Relaxed structures from a DFT study of a 7-layer stack of BN in Ab Bc Ca Ab Bc Ca Ab stacking; sites lettered from the bottom, anions in capitals

They can include metastable forms, forms that only their symmetry keeps from distorting, and reference structures, such as a clean host or a free molecule. Many lattices were held, and may come from another functional.

A free-standing sheet (7 B and 7 N atoms), relaxed in r2SCAN+rVV10:
14
Lattice="2.1632 -1.2489 0 2.1632 1.2489 0 0 0 34" pbc="T T F"
N 0 0 7.199
B 1.442 0 7.201
N 1.442 0 10.477
B 2.884 0 10.477
B 0 0 13.74
N 2.884 0 13.74
N 0 0 17
B 1.442 0 17
N 1.442 0 20.26
B 2.884 0 20.26
B 0 0 23.523
N 2.884 0 23.523
N 0 0 26.801
B 1.442 0 26.799

A free-standing sheet (7 B and 7 N atoms), relaxed in rev-vdW-DF2:
14
Lattice="2.1726 -1.2544 0 2.1726 1.2544 0 0 0 34" pbc="T T F"
N 0 0 7.207
B 1.448 0 7.208
N 1.448 0 10.479
B 2.897 0 10.48
B 0 0 13.741
N 2.897 0 13.74
N 0 0 17
B 1.448 0 17
N 1.448 0 20.259
B 2.897 0 20.26
B 0 0 23.521
N 2.897 0 23.52
N 0 0 26.793
B 1.448 0 26.792

A free-standing sheet (7 B and 7 N atoms), relaxed in optB86b-vdW:
14
Lattice="2.1739 -1.2551 0 2.1739 1.2551 0 0 0 34" pbc="T T F"
N 0 0 7.244
B 1.449 0 7.245
N 1.449 0 10.502
B 2.899 0 10.503
B 0 0 13.753
N 2.899 0 13.752
N 0 0 17
B 1.449 0 17
N 1.449 0 20.247
B 2.899 0 20.248
B 0 0 23.498
N 2.899 0 23.497
N 0 0 26.755
B 1.449 0 26.755

A free-standing sheet (7 B and 7 N atoms), relaxed in LDA:
14
Lattice="2.156 -1.2447 0 2.156 1.2447 0 0 0 34" pbc="T T F"
N 0 0 7.307
B 1.437 0 7.309
N 1.437 0 10.535
B 2.875 0 10.536
B 0 0 13.768
N 2.875 0 13.767
N 0 0 16.999
B 1.437 0 17
N 1.437 0 20.232
B 2.875 0 20.232
B 0 0 23.465
N 2.875 0 23.464
N 0 0 26.693
B 1.437 0 26.691
